Relaxed point defects in Ca2SbBiCs2 (Pmma)

Each is one defect in a periodic cell, named by the atoms that it adds and removes. Nearby atoms may have rearranged, and its site needn't be the most stable one. Unless it was free, the lattice is the bulk crystal's, which may come from another functional.

Sb in place of one Cs atom (Bi8Ca16Cs15Sb9, charge +2), relaxed in r2SCAN+rVV10:
48
Lattice="7.6982 -7.6972 -8.8109 7.6982 7.6972 -8.8109 7.6982 -7.6972 8.8109" pbc="T T T"
Cs 13.421 0.086 -14.304
Cs 13.609 -3.682 -12.027
Bi 9.615 3.955 -10.504
Bi 17.227 -3.819 -10.405
Sb 13.481 0.053 -10.42
Bi 9.617 -3.834 -10.239
Ca 11.743 -5.972 -9.305
Ca 15.424 -5.92 -8.872
Ca 19.155 -5.827 -8.826
Ca 15.346 -1.855 -8.78
Ca 11.549 -1.721 -8.781
Ca 7.692 1.986 -8.803
Ca 11.566 2.018 -8.825
Ca 7.653 -1.835 -8.562
Sb 9.759 -7.388 -7.269
Bi 13.17 -4.011 -7.166
Sb 9.652 0.126 -7.198
Sb 17.288 -7.679 -7.063
Sb 10.033 -4.374 -7.116
Cs 17.385 -3.888 -5.607
Cs 5.77 0.055 -5.559
Cs 13.445 -7.689 -5.464
Cs 13.376 0.096 -5.503
Cs 9.641 3.716 -5.476
Cs 9.641 -0.439 -3.401
Cs 6.113 -3.884 -3.301
Cs 17.255 -7.572 -3.157
Cs 9.63 -7.487 -3.247
Cs 13.256 -3.865 -3.204
Cs 13.353 -11.443 -3.092
Sb 5.949 -0.182 -1.773
Sb 13.407 -0.034 -1.645
Sb 13.476 -7.695 -1.533
Bi 9.66 -3.899 -1.535
Ca 15.206 -13.506 -0.058
Ca 3.958 -1.923 -0.054
Ca 11.505 -9.586 0.049
Ca 15.359 -1.862 -0.008
Ca 7.685 -5.771 0.117
Ca 11.562 -5.797 0.144
Ca 7.751 -1.968 0.115
Ca 11.532 -1.905 0.107
Bi 13.422 -11.596 1.696
Sb 9.567 -7.734 1.717
Bi 5.741 -3.801 1.828
Bi 13.525 -3.777 1.786
Cs 9.628 -3.84 3.322
Cs 9.509 -7.847 5.505

Sb in place of one Cs atom (Bi8Ca16Cs15Sb9, charge -2), relaxed in r2SCAN+rVV10:
48
Lattice="7.6982 -7.6972 -8.8109 7.6982 7.6972 -8.8109 7.6982 -7.6972 8.8109" pbc="T T T"
Cs 14.324 0.1 -13.964
Cs 13.443 -3.853 -12.035
Bi 9.624 -3.9 -10.558
Bi 9.625 3.748 -10.604
Bi 17.324 -3.957 -10.532
Sb 13.279 -0.114 -10.34
Ca 15.438 -1.896 -8.95
Ca 11.584 -5.847 -8.889
Ca 15.39 -5.842 -8.787
Ca 19.256 -5.842 -8.788
Ca 7.741 1.847 -8.784
Ca 11.509 1.848 -8.786
Ca 7.758 -1.988 -8.728
Ca 11.492 -1.99 -8.729
Sb 9.624 -7.787 -7.463
Sb 17.323 -7.72 -7.16
Bi 13.497 -3.895 -7.127
Sb 9.627 -0.031 -7.089
Cs 9.624 -3.908 -5.732
Cs 17.322 -3.877 -5.664
Cs 5.702 -0.036 -5.653
Cs 13.547 -0.036 -5.652
Cs 9.625 3.96 -5.602
Cs 12.612 -7.6 -5.144
Cs 17.321 -7.77 -3.31
Cs 9.624 0.063 -3.267
Cs 13.505 -11.551 -3.225
Cs 5.972 -3.953 -3.209
Cs 13.278 -3.955 -3.21
Sb 9.623 -6.147 -2.824
Sb 5.804 -0.038 -1.719
Sb 13.446 -0.037 -1.72
Bi 9.626 -3.466 -1.618
Sb 13.669 -7.809 -1.528
Ca 7.774 -5.915 -0.272
Ca 11.473 -5.917 -0.272
Ca 15.363 -13.544 -0.079
Ca 11.51 -9.591 -0.139
Ca 3.869 -1.996 -0.13
Ca 15.379 -1.996 -0.131
Ca 7.583 -1.858 0.168
Ca 11.667 -1.857 0.168
Bi 13.45 -11.592 1.683
Sb 9.623 -7.735 1.664
Bi 5.761 -3.936 1.671
Bi 13.489 -3.935 1.671
Cs 9.625 -3.954 3.11
Cs 9.625 -7.756 5.57

Sb in place of one Cs atom (Bi8Ca16Cs15Sb9, charge -4), relaxed in r2SCAN+rVV10:
48
Lattice="7.6982 -7.6972 -8.8109 7.6982 7.6972 -8.8109 7.6982 -7.6972 8.8109" pbc="T T T"
Cs 14.198 0.001 -13.982
Cs 13.471 -3.876 -12.021
Bi 9.624 -3.846 -10.592
Bi 9.623 3.84 -10.593
Bi 17.323 -4.231 -10.43
Sb 13.113 -0.002 -10.343
Ca 15.586 -1.723 -9.376
Ca 11.584 -5.765 -8.889
Ca 15.376 -5.874 -8.669
Ca 19.269 -5.876 -8.667
Ca 7.776 -1.944 -8.675
Ca 11.472 -1.944 -8.676
Ca 7.775 1.939 -8.676
Ca 11.471 1.939 -8.676
Sb 9.625 -7.7 -7.516
Bi 13.49 -3.835 -7.133
Sb 17.321 -7.699 -6.995
Sb 9.624 -0.002 -7.04
Cs 17.322 -3.708 -5.793
Cs 5.616 0 -5.762
Cs 13.631 -0.003 -5.761
Cs 9.625 -4.561 -5.253
Cs 9.627 4.556 -5.254
Cs 12.754 -7.7 -5.175
Cs 9.624 -0.003 -3.29
Cs 13.479 -11.575 -3.211
Cs 17.323 -7.7 -3.217
Cs 5.77 -3.826 -3.209
Cs 13.478 -3.826 -3.211
Sb 9.625 -7.702 -2.714
Sb 5.789 -0.004 -1.708
Sb 13.458 -0.004 -1.707
Bi 9.624 -3.472 -1.619
Sb 13.835 -7.701 -1.533
Ca 11.363 -9.423 -0.562
Ca 7.885 -5.977 -0.56
Ca 11.36 -5.981 -0.567
Ca 15.363 -13.463 -0.078
Ca 3.885 -1.938 -0.078
Ca 15.363 -1.938 -0.076
Ca 7.679 -1.827 0.143
Ca 11.57 -1.827 0.144
Sb 9.624 -7.701 1.632
Bi 13.456 -11.533 1.677
Bi 5.793 -3.867 1.676
Bi 13.455 -3.867 1.678
Cs 9.625 -3.991 3.019
Cs 9.623 -7.7 5.611

Sb in place of one Cs atom (Bi8Ca16Cs15Sb9, charge +1, atomic moments summing to 0.5 μB), loosely relaxed in r2SCAN+rVV10:
48
Lattice="7.6982 -7.6972 -8.8109 7.6982 7.6972 -8.8109 7.6982 -7.6972 8.8109" pbc="T T T"
Cs 13.413 0.083 -14.31
Cs 13.574 -3.712 -12.013
Bi 17.248 -3.819 -10.473
Bi 9.608 3.941 -10.519
Sb 13.472 0.043 -10.418
Bi 9.587 -3.833 -10.303
Ca 11.734 -5.937 -9.186
Ca 15.426 -5.878 -8.871
Ca 19.152 -5.814 -8.838
Ca 15.373 -1.862 -8.795
Ca 11.549 -1.769 -8.752
Ca 7.692 1.976 -8.802
Ca 11.562 2.012 -8.835
Ca 7.678 -1.885 -8.522
Sb 9.709 -7.524 -7.237
Sb 9.656 0.144 -7.201
Sb 17.288 -7.678 -7.073
Sb 10.118 -4.451 -7.119
Bi 13.361 -3.939 -7.138
Cs 17.33 -3.882 -5.598
Cs 5.748 0.042 -5.563
Cs 13.441 -7.669 -5.48
Cs 13.387 0.072 -5.51
Cs 9.641 3.778 -5.527
Cs 9.633 -0.417 -3.404
Cs 9.624 -7.465 -3.268
Cs 6.109 -3.87 -3.314
Cs 13.251 -3.855 -3.211
Cs 13.394 -11.45 -3.091
Cs 17.246 -7.613 -3.148
Sb 5.918 -0.145 -1.759
Sb 13.419 -0.022 -1.636
Sb 13.489 -7.705 -1.529
Bi 9.652 -3.886 -1.531
Ca 3.932 -1.919 -0.052
Ca 15.219 -13.494 0.009
Ca 11.495 -9.586 0.028
Ca 15.362 -1.872 0.001
Ca 7.682 -5.774 0.11
Ca 11.562 -5.8 0.128
Ca 7.731 -1.945 0.103
Ca 11.535 -1.896 0.103
Bi 13.343 -11.584 1.693
Sb 9.576 -7.717 1.718
Bi 5.743 -3.805 1.815
Bi 13.509 -3.79 1.784
Cs 9.627 -3.846 3.304
Cs 9.512 -7.805 5.533

Sb in place of one Cs atom (Bi8Ca16Cs15Sb9, charge -1, atomic moments summing to 0.4 μB), relaxed in r2SCAN+rVV10:
48
Lattice="7.6982 -7.6972 -8.8109 7.6982 7.6972 -8.8109 7.6982 -7.6972 8.8109" pbc="T T T"
Cs 14.145 0.063 -14.124
Cs 13.49 -3.864 -12.031
Bi 9.625 -3.863 -10.566
Bi 9.624 3.768 -10.593
Bi 17.323 -3.953 -10.525
Sb 13.377 -0.031 -10.39
Ca 11.579 -5.829 -8.92
Ca 15.458 -1.882 -8.94
Ca 15.394 -5.846 -8.791
Ca 19.251 -5.847 -8.792
Ca 7.727 -1.951 -8.787
Ca 11.524 -1.953 -8.789
Ca 7.732 1.871 -8.789
Ca 11.518 1.872 -8.791
Sb 9.624 -7.753 -7.449
Sb 17.323 -7.746 -7.164
Bi 13.487 -3.877 -7.155
Sb 9.627 -0.037 -7.148
Cs 9.624 -4.011 -5.718
Cs 17.322 -3.872 -5.672
Cs 5.744 -0.066 -5.618
Cs 13.505 -0.066 -5.617
Cs 9.624 4.021 -5.594
Cs 12.796 -7.636 -5.308
Cs 17.322 -7.736 -3.309
Cs 9.623 0.053 -3.31
Cs 13.458 -11.56 -3.221
Cs 5.852 -3.941 -3.229
Cs 13.397 -3.942 -3.229
Sb 9.621 -6.379 -2.662
Bi 9.625 -3.61 -1.708
Sb 5.823 -0.054 -1.71
Sb 13.426 -0.053 -1.711
Sb 13.572 -7.728 -1.578
Ca 15.369 -13.527 -0.109
Ca 11.49 -9.578 -0.129
Ca 7.767 -5.903 -0.069
Ca 11.481 -5.904 -0.071
Ca 3.867 -1.971 -0.117
Ca 15.382 -1.97 -0.117
Ca 7.611 -1.883 0.137
Ca 11.638 -1.882 0.136
Bi 13.461 -11.575 1.654
Bi 5.765 -3.908 1.688
Bi 13.483 -3.909 1.687
Sb 9.625 -7.754 1.753
Cs 9.625 -3.911 3.188
Cs 9.624 -7.749 5.602

Sb in place of one Cs atom (Bi8Ca16Cs15Sb9, charge -3, atomic moments summing to 0.5 μB), relaxed in r2SCAN+rVV10:
48
Lattice="7.6982 -7.6972 -8.8109 7.6982 7.6972 -8.8109 7.6982 -7.6972 8.8109" pbc="T T T"
Cs 14.17 0 -14.006
Cs 13.449 -3.847 -12.028
Bi 9.624 -3.84 -10.575
Bi 9.624 3.834 -10.575
Bi 17.322 -4.064 -10.504
Sb 13.124 -0.003 -10.342
Ca 15.525 -1.722 -9.215
Ca 11.589 -5.773 -8.903
Ca 15.375 -5.839 -8.739
Ca 19.269 -5.839 -8.738
Ca 7.775 -1.937 -8.68
Ca 11.474 -1.938 -8.68
Ca 7.775 1.932 -8.679
Ca 11.474 1.932 -8.68
Sb 9.625 -7.7 -7.502
Sb 17.321 -7.7 -7.114
Bi 13.503 -3.837 -7.144
Sb 9.624 -0.003 -7.025
Cs 17.322 -3.744 -5.751
Cs 5.658 -0.002 -5.697
Cs 13.591 -0.002 -5.697
Cs 9.624 -4.435 -5.402
Cs 9.626 4.432 -5.404
Cs 12.78 -7.701 -5.196
Cs 17.323 -7.7 -3.27
Cs 9.624 -0.004 -3.253
Cs 13.498 -11.545 -3.218
Cs 5.75 -3.856 -3.217
Cs 13.499 -3.857 -3.217
Sb 9.623 -7.698 -2.633
Bi 9.626 -3.638 -1.693
Sb 5.805 -0.004 -1.724
Sb 13.443 -0.004 -1.724
Sb 13.824 -7.699 -1.533
Ca 11.422 -9.418 -0.408
Ca 7.827 -5.98 -0.407
Ca 11.423 -5.979 -0.403
Ca 15.358 -13.471 -0.092
Ca 3.891 -1.931 -0.091
Ca 15.357 -1.93 -0.091
Ca 7.677 -1.864 0.072
Ca 11.572 -1.863 0.073
Bi 13.444 -11.534 1.665
Sb 9.625 -7.7 1.717
Bi 5.806 -3.866 1.666
Bi 13.443 -3.866 1.667
Cs 9.624 -3.956 3.06
Cs 9.624 -7.7 5.627

Sb in place of one Ca atom (Bi8Ca15Cs16Sb9, charge -3), relaxed in r2SCAN+rVV10:
48
Lattice="7.6982 -7.6972 -8.8109 7.6982 7.6972 -8.8109 7.6982 -7.6972 8.8109" pbc="T T T"
Cs 13.755 0.249 -14.363
Cs 13.504 -3.823 -11.981
Bi 9.767 -3.691 -10.675
Bi 17.371 -3.83 -10.453
Bi 9.642 3.905 -10.468
Sb 13.515 0.042 -10.426
Ca 11.555 -1.899 -8.868
Ca 11.312 -5.836 -8.8
Ca 15.424 -5.772 -8.791
Ca 19.458 -5.731 -8.757
Ca 15.416 -1.893 -8.798
Ca 7.72 1.936 -8.797
Ca 11.563 1.931 -8.804
Ca 7.808 5.993 -8.703
Sb 17.385 -7.652 -7.17
Bi 13.435 -3.873 -7.172
Sb 9.612 -0.017 -7.237
Sb 9.96 -7.892 -6.807
Cs 13.438 -0.026 -5.931
Cs 9.458 -4.039 -5.721
Cs 17.304 -3.782 -5.569
Cs 13.593 -7.732 -5.497
Cs 5.712 0.122 -5.485
Cs 9.725 3.829 -5.542
Cs 13.457 -3.984 -3.269
Cs 9.462 -0.004 -3.346
Cs 17.394 -7.658 -3.244
Cs 13.643 -11.813 -3.093
Cs 9.729 -7.731 -3.082
Cs 5.76 -3.755 -3.044
Sb 13.056 -0.358 -2.32
Bi 9.658 -3.816 -1.713
Sb 13.506 -7.697 -1.58
Sb 5.765 0.033 -1.57
Sb 14.604 -14.295 -0.396
Ca 15.376 -9.782 0.015
Ca 7.738 -5.749 -0.027
Ca 11.587 -5.731 0.022
Ca 7.759 -1.871 0.017
Ca 11.648 -1.816 -0.021
Ca 11.561 -9.556 0.087
Ca 3.918 -1.908 0.089
Sb 9.616 -7.619 1.638
Bi 5.859 -3.86 1.729
Bi 13.533 -3.784 1.722
Bi 13.313 -11.242 2.025
Cs 9.702 -3.765 3.138
Cs 9.31 -7.551 5.616

Sb in place of one Ca atom (Bi8Ca15Cs16Sb9, charge -5), relaxed in r2SCAN+rVV10:
48
Lattice="7.6982 -7.6972 -8.8109 7.6982 7.6972 -8.8109 7.6982 -7.6972 8.8109" pbc="T T T"
Cs 13.773 0.244 -14.309
Cs 13.564 -3.889 -12.041
Bi 9.962 -3.497 -11.075
Bi 17.444 -3.906 -10.414
Sb 13.515 0.038 -10.416
Bi 9.557 3.961 -10.413
Ca 11.529 -1.924 -8.949
Ca 10.855 -5.806 -8.809
Ca 15.4 -5.788 -8.81
Ca 19.948 -5.804 -8.81
Sb 7.703 -5.739 -8.811
Ca 7.701 -2.573 -8.809
Ca 15.398 -1.948 -8.811
Ca 7.701 1.882 -8.812
Ca 11.505 1.902 -8.811
Ca 7.702 6.516 -8.811
Sb 17.434 -7.646 -7.279
Sb 9.578 -0.112 -7.264
Bi 13.354 -3.906 -7.207
Sb 9.983 -8.056 -6.6
Cs 13.358 -0.106 -5.852
Cs 9.368 -4.148 -5.561
Cs 17.231 -3.884 -5.577
Cs 9.61 3.771 -5.581
Cs 13.544 -7.685 -5.521
Cs 5.777 0.104 -5.501
Cs 17.322 -7.596 -3.307
Cs 9.559 0.005 -3.291
Cs 13.715 -11.824 -3.243
Cs 13.485 -3.924 -3.23
Cs 9.743 -7.805 -2.958
Cs 5.676 -3.74 -2.895
Sb 13.115 -0.356 -2.208
Bi 9.592 -3.885 -1.683
Sb 13.521 -7.81 -1.545
Sb 5.666 0.053 -1.53
Ca 11.568 -1.899 -0.13
Ca 7.702 -5.783 0.001
Ca 11.595 -5.794 0.002
Ca 7.7 -1.861 0.001
Ca 11.57 -9.623 0.141
Ca 3.836 -1.9 0.133
Sb 9.587 -7.661 1.605
Bi 13.545 -3.736 1.604
Bi 5.811 -3.887 1.685
Bi 13.136 -11.195 2.266
Cs 9.726 -3.737 2.898
Cs 9.32 -7.443 5.499

Sb in place of one Ca atom (Bi8Ca15Cs16Sb9, charge -2, atomic moments summing to 0.5 μB), relaxed in r2SCAN+rVV10:
48
Lattice="7.6982 -7.6972 -8.8109 7.6982 7.6972 -8.8109 7.6982 -7.6972 8.8109" pbc="T T T"
Cs 13.627 0.1 -14.271
Cs 13.53 -3.838 -12.006
Bi 9.821 -3.653 -10.706
Bi 17.366 -3.852 -10.476
Bi 9.615 3.918 -10.48
Sb 13.539 0.061 -10.395
Ca 11.584 -1.879 -8.86
Ca 11.362 -5.781 -8.828
Ca 15.394 -5.782 -8.804
Ca 19.338 -5.807 -8.776
Ca 7.741 -2.056 -8.842
Ca 15.429 -1.899 -8.796
Ca 7.718 1.927 -8.805
Ca 11.558 1.942 -8.808
Ca 7.722 5.977 -8.727
Sb 17.34 -7.678 -7.174
Sb 9.618 -0.01 -7.22
Bi 13.453 -3.863 -7.141
Sb 9.859 -7.828 -6.923
Cs 13.444 -0.016 -5.835
Cs 9.516 -4.01 -5.72
Cs 17.315 -3.787 -5.583
Cs 9.708 3.849 -5.577
Cs 13.535 -7.719 -5.52
Cs 5.74 0.05 -5.54
Cs 17.378 -7.64 -3.257
Cs 9.54 -0.009 -3.323
Cs 13.471 -3.906 -3.232
Cs 13.695 -11.785 -3.067
Cs 9.708 -7.724 -3.146
Cs 5.766 -3.781 -3.112
Sb 13.172 -0.24 -2.116
Bi 9.649 -3.831 -1.721
Sb 13.513 -7.711 -1.601
Sb 5.755 0.032 -1.617
Sb 14.666 -14.132 -0.112
Ca 11.571 -9.585 0.036
Ca 7.749 -5.753 0.015
Ca 11.581 -5.771 0.006
Ca 3.89 -1.895 0.047
Ca 7.719 -1.88 -0.007
Ca 11.587 -1.868 0.004
Sb 9.645 -7.664 1.663
Bi 5.828 -3.844 1.732
Bi 13.51 -3.808 1.704
Bi 13.397 -11.42 1.869
Cs 9.683 -3.78 3.132
Cs 9.34 -7.469 5.687

Sb in place of one Ca atom (Bi8Ca15Cs16Sb9, charge -4, atomic moments summing to 0.4 μB), loosely relaxed in r2SCAN+rVV10:
48
Lattice="7.6982 -7.6972 -8.8109 7.6982 7.6972 -8.8109 7.6982 -7.6972 8.8109" pbc="T T T"
Cs 13.704 0.183 -14.314
Cs 13.536 -3.927 -12.024
Bi 9.866 -3.634 -11.006
Bi 17.437 -3.911 -10.426
Sb 13.488 -0.002 -10.428
Bi 9.558 3.973 -10.428
Ca 19.882 -5.793 -8.861
Sb 7.789 -5.456 -8.9
Ca 11.515 -1.95 -8.931
Ca 15.404 -5.802 -8.808
Ca 7.683 -2.36 -8.785
Ca 15.397 -1.959 -8.811
Ca 7.699 1.923 -8.808
Ca 11.506 1.904 -8.83
Ca 7.713 6.571 -8.823
Ca 10.982 -5.825 -8.75
Sb 17.437 -7.655 -7.274
Sb 9.586 -0.088 -7.265
Bi 13.363 -3.908 -7.194
Sb 9.94 -8.02 -6.649
Cs 13.366 -0.098 -5.833
Cs 9.422 -4.084 -5.563
Cs 17.251 -3.92 -5.589
Cs 9.592 3.78 -5.593
Cs 13.533 -7.696 -5.518
Cs 5.787 0.047 -5.513
Cs 13.649 -11.759 -3.253
Cs 17.303 -7.654 -3.289
Cs 9.569 -0.004 -3.289
Cs 13.501 -3.914 -3.216
Cs 9.733 -7.796 -2.968
Cs 5.692 -3.759 -2.919
Sb 13.153 -0.319 -2.151
Bi 9.59 -3.899 -1.678
Sb 13.513 -7.787 -1.54
Sb 5.671 0.039 -1.532
Ca 11.562 -1.915 -0.123
Ca 7.697 -5.815 -0.006
Ca 11.589 -5.792 0.021
Ca 7.701 -1.877 0.003
Ca 11.566 -9.637 0.132
Ca 3.839 -1.919 0.132
Sb 9.595 -7.687 1.615
Bi 13.541 -3.721 1.622
Bi 5.812 -3.904 1.68
Bi 13.175 -11.29 2.226
Cs 9.708 -3.762 2.918
Cs 9.391 -7.521 5.499

Bi in place of one Cs atom (Bi9Ca16Cs15Sb8, charge +2), relaxed in r2SCAN+rVV10:
48
Lattice="7.6982 -7.6972 -8.8109 7.6982 7.6972 -8.8109 7.6982 -7.6972 8.8109" pbc="T T T"
Cs 13.496 0.062 -14.305
Cs 13.617 -3.759 -11.983
Bi 9.622 3.938 -10.497
Bi 17.303 -3.834 -10.379
Sb 13.502 0.053 -10.422
Bi 9.621 -3.837 -10.283
Ca 11.724 -5.913 -9.109
Ca 15.42 -5.872 -8.818
Ca 19.207 -5.858 -8.814
Ca 15.375 -1.867 -8.776
Ca 7.651 -1.786 -8.752
Ca 11.587 -1.762 -8.802
Ca 11.567 1.987 -8.816
Sb 9.645 -7.412 -7.252
Sb 9.631 0.051 -7.213
Sb 17.316 -7.671 -7.064
Bi 13.256 -3.926 -7.136
Bi 9.705 -4.24 -7.048
Cs 17.339 -3.868 -5.626
Cs 13.436 -7.648 -5.488
Cs 5.839 0.012 -5.534
Cs 13.393 0.017 -5.526
Cs 9.628 3.712 -5.476
Cs 9.625 -0.386 -3.36
Cs 13.33 -11.462 -3.153
Cs 9.625 -7.47 -3.247
Cs 17.307 -7.545 -3.192
Cs 6.038 -3.863 -3.243
Cs 13.232 -3.863 -3.227
Sb 5.894 -0.119 -1.71
Sb 13.372 -0.091 -1.689
Sb 13.449 -7.656 -1.596
Bi 9.631 -3.881 -1.536
Ca 15.217 -13.576 -0.223
Ca 11.553 -9.572 0.039
Ca 15.383 -5.717 -0.001
Ca 3.921 -1.905 -0.013
Ca 15.338 -1.893 -0.005
Ca 7.692 -5.781 0.132
Ca 11.556 -5.788 0.136
Ca 7.725 -1.935 0.123
Ca 11.53 -1.924 0.122
Bi 13.616 -11.608 1.685
Sb 9.613 -7.741 1.715
Bi 5.734 -3.812 1.814
Bi 13.517 -3.809 1.806
Cs 9.623 -3.846 3.341
Cs 9.605 -7.849 5.515

Bi in place of one Cs atom (Bi9Ca16Cs15Sb8, charge -2), loosely relaxed in r2SCAN+rVV10:
48
Lattice="7.6982 -7.6972 -8.8109 7.6982 7.6972 -8.8109 7.6982 -7.6972 8.8109" pbc="T T T"
Cs 14.192 -0.105 -14.029
Cs 13.653 -3.763 -12.023
Bi 9.622 -3.773 -10.596
Bi 9.622 3.884 -10.555
Bi 17.321 -4.208 -10.439
Sb 13.272 0.085 -10.348
Ca 15.463 -1.803 -9.063
Ca 11.562 -5.723 -8.924
Ca 7.741 -1.868 -8.778
Ca 11.504 -1.869 -8.778
Ca 15.296 -5.845 -8.655
Ca 19.345 -5.846 -8.655
Ca 7.753 1.968 -8.732
Ca 11.492 1.968 -8.732
Sb 9.623 -7.632 -7.426
Sb 17.32 -7.689 -7.148
Bi 13.461 -3.782 -7.133
Sb 9.623 0.015 -7.085
Cs 9.624 3.878 -5.755
Cs 17.32 -3.752 -5.691
Cs 9.623 -4.01 -5.585
Cs 5.704 0.025 -5.644
Cs 13.541 0.025 -5.645
Cs 12.754 -7.804 -5.219
Cs 17.32 -7.648 -3.298
Cs 9.623 -0.064 -3.26
Cs 13.291 -11.461 -3.213
Cs 5.748 -3.858 -3.214
Cs 13.497 -3.859 -3.215
Bi 9.623 -9.126 -2.856
Bi 9.624 -3.751 -1.72
Sb 5.801 0.023 -1.705
Sb 13.444 0.023 -1.706
Sb 13.672 -7.611 -1.538
Ca 11.481 -9.498 -0.253
Ca 7.745 -5.831 -0.156
Ca 11.501 -5.832 -0.154
Ca 15.382 -13.421 -0.113
Ca 3.879 -1.869 -0.071
Ca 15.366 -1.868 -0.071
Ca 7.694 -1.874 0.024
Ca 11.552 -1.872 0.025
Bi 13.482 -11.479 1.677
Sb 9.622 -7.676 1.676
Bi 5.803 -3.827 1.674
Bi 13.442 -3.827 1.674
Cs 9.622 -3.845 3.144
Cs 9.623 -7.653 5.581

Bi in place of one Cs atom (Bi9Ca16Cs15Sb8, charge -4), relaxed in r2SCAN+rVV10:
48
Lattice="7.6982 -7.6972 -8.8109 7.6982 7.6972 -8.8109 7.6982 -7.6972 8.8109" pbc="T T T"
Cs 14.139 0.001 -14.017
Cs 13.489 -3.858 -12.019
Bi 9.624 -3.843 -10.591
Bi 9.623 3.836 -10.591
Bi 17.324 -4.224 -10.428
Sb 13.118 -0.003 -10.339
Ca 15.574 -1.735 -9.345
Ca 11.585 -5.764 -8.893
Ca 15.378 -5.873 -8.669
Ca 19.266 -5.876 -8.668
Ca 7.775 -1.943 -8.676
Ca 11.474 -1.944 -8.677
Ca 7.773 1.937 -8.677
Ca 11.474 1.938 -8.677
Sb 9.626 -7.701 -7.52
Bi 13.495 -3.831 -7.136
Sb 17.322 -7.699 -6.987
Sb 9.624 -0.002 -7.041
Cs 17.322 -3.713 -5.783
Cs 5.623 0 -5.749
Cs 13.625 -0.002 -5.749
Cs 9.624 -4.518 -5.279
Cs 9.627 4.511 -5.28
Cs 12.809 -7.701 -5.207
Cs 9.624 -0.003 -3.277
Cs 13.461 -11.557 -3.21
Cs 17.322 -7.7 -3.203
Cs 5.788 -3.844 -3.207
Cs 13.46 -3.845 -3.209
Bi 9.624 -7.701 -2.784
Sb 5.793 -0.003 -1.708
Sb 13.456 -0.003 -1.708
Bi 9.624 -3.476 -1.617
Sb 13.828 -7.702 -1.53
Ca 11.376 -9.436 -0.53
Ca 7.872 -5.964 -0.53
Ca 11.372 -5.968 -0.536
Ca 15.363 -13.462 -0.081
Ca 3.888 -1.94 -0.083
Ca 15.361 -1.938 -0.081
Ca 7.679 -1.827 0.143
Ca 11.569 -1.827 0.143
Sb 9.625 -7.7 1.64
Bi 13.452 -11.529 1.674
Bi 5.797 -3.871 1.675
Bi 13.451 -3.872 1.675
Cs 9.625 -3.987 3.029
Cs 9.624 -7.7 5.61

Bi in place of one Cs atom (Bi9Ca16Cs15Sb8, charge +1, atomic moments summing to 0.6 μB), loosely relaxed in r2SCAN+rVV10:
48
Lattice="7.6982 -7.6972 -8.8109 7.6982 7.6972 -8.8109 7.6982 -7.6972 8.8109" pbc="T T T"
Cs 13.431 0.074 -14.32
Cs 13.571 -3.753 -11.998
Bi 17.272 -3.822 -10.508
Bi 9.613 3.931 -10.507
Sb 13.481 0.045 -10.431
Bi 9.593 -3.857 -10.246
Ca 11.764 -5.897 -9.052
Ca 15.443 -5.846 -8.855
Ca 19.145 -5.823 -8.847
Ca 15.404 -1.863 -8.81
Ca 7.695 1.958 -8.803
Ca 11.57 1.997 -8.829
Ca 11.602 -1.792 -8.75
Ca 7.648 -1.882 -8.559
Sb 9.658 -7.52 -7.247
Sb 9.662 0.093 -7.208
Sb 17.292 -7.686 -7.075
Bi 13.463 -3.89 -7.125
Bi 9.938 -4.379 -7.03
Cs 17.317 -3.868 -5.594
Cs 5.755 0.026 -5.558
Cs 13.464 -7.654 -5.482
Cs 13.425 0.044 -5.523
Cs 9.633 3.781 -5.545
Cs 9.627 -0.369 -3.389
Cs 9.621 -7.484 -3.268
Cs 6.078 -3.859 -3.311
Cs 17.275 -7.609 -3.15
Cs 13.258 -3.855 -3.222
Cs 13.38 -11.461 -3.112
Sb 5.892 -0.105 -1.732
Sb 13.396 -0.048 -1.661
Sb 13.49 -7.701 -1.552
Bi 9.644 -3.88 -1.561
Ca 15.17 -13.522 -0.03
Ca 11.498 -9.586 0.012
Ca 3.922 -1.909 -0.039
Ca 15.343 -1.887 -0.015
Ca 7.688 -5.773 0.099
Ca 11.561 -5.8 0.106
Ca 7.724 -1.932 0.089
Ca 11.526 -1.906 0.1
Bi 13.331 -11.59 1.684
Sb 9.595 -7.705 1.714
Bi 5.747 -3.805 1.805
Bi 13.503 -3.806 1.779
Cs 9.624 -3.848 3.308
Cs 9.567 -7.796 5.552

Bi in place of one Cs atom (Bi9Ca16Cs15Sb8, charge -1, atomic moments summing to 0.6 μB), relaxed in r2SCAN+rVV10:
48
Lattice="7.6982 -7.6972 -8.8109 7.6982 7.6972 -8.8109 7.6982 -7.6972 8.8109" pbc="T T T"
Cs 14.04 -0.058 -14.183
Cs 13.548 -3.766 -12.043
Bi 9.622 -3.79 -10.588
Bi 9.622 3.836 -10.559
Bi 17.321 -4.045 -10.514
Sb 13.385 -0.001 -10.406
Ca 11.559 -5.75 -8.922
Ca 7.727 -1.893 -8.788
Ca 11.518 -1.894 -8.788
Ca 15.457 -1.82 -8.846
Ca 7.715 1.925 -8.792
Ca 11.531 1.925 -8.792
Ca 15.319 -5.816 -8.699
Ca 19.321 -5.817 -8.699
Sb 9.624 -7.668 -7.43
Sb 17.32 -7.659 -7.169
Sb 9.623 0.019 -7.15
Bi 13.46 -3.815 -7.115
Cs 9.624 4.011 -5.706
Cs 9.623 -4.053 -5.586
Cs 17.321 -3.814 -5.613
Cs 5.744 0.056 -5.604
Cs 13.502 0.055 -5.604
Cs 12.905 -7.756 -5.372
Cs 17.32 -7.686 -3.303
Cs 9.623 -0.049 -3.308
Cs 13.396 -11.464 -3.234
Cs 5.794 -3.855 -3.211
Cs 13.451 -3.856 -3.212
Bi 9.621 -8.868 -2.683
Bi 9.623 -3.766 -1.717
Sb 5.82 0.033 -1.701
Sb 13.425 0.033 -1.701
Sb 13.56 -7.697 -1.596
Ca 15.385 -13.448 -0.111
Ca 7.765 -5.849 -0.137
Ca 11.48 -5.849 -0.136
Ca 3.876 -1.892 -0.104
Ca 15.369 -1.891 -0.104
Ca 11.488 -9.515 -0.037
Ca 7.697 -1.873 0.017
Ca 11.549 -1.872 0.017
Bi 5.793 -3.846 1.649
Bi 13.453 -3.845 1.648
Bi 13.484 -11.513 1.694
Sb 9.623 -7.657 1.776
Cs 9.623 -3.849 3.138
Cs 9.623 -7.671 5.622
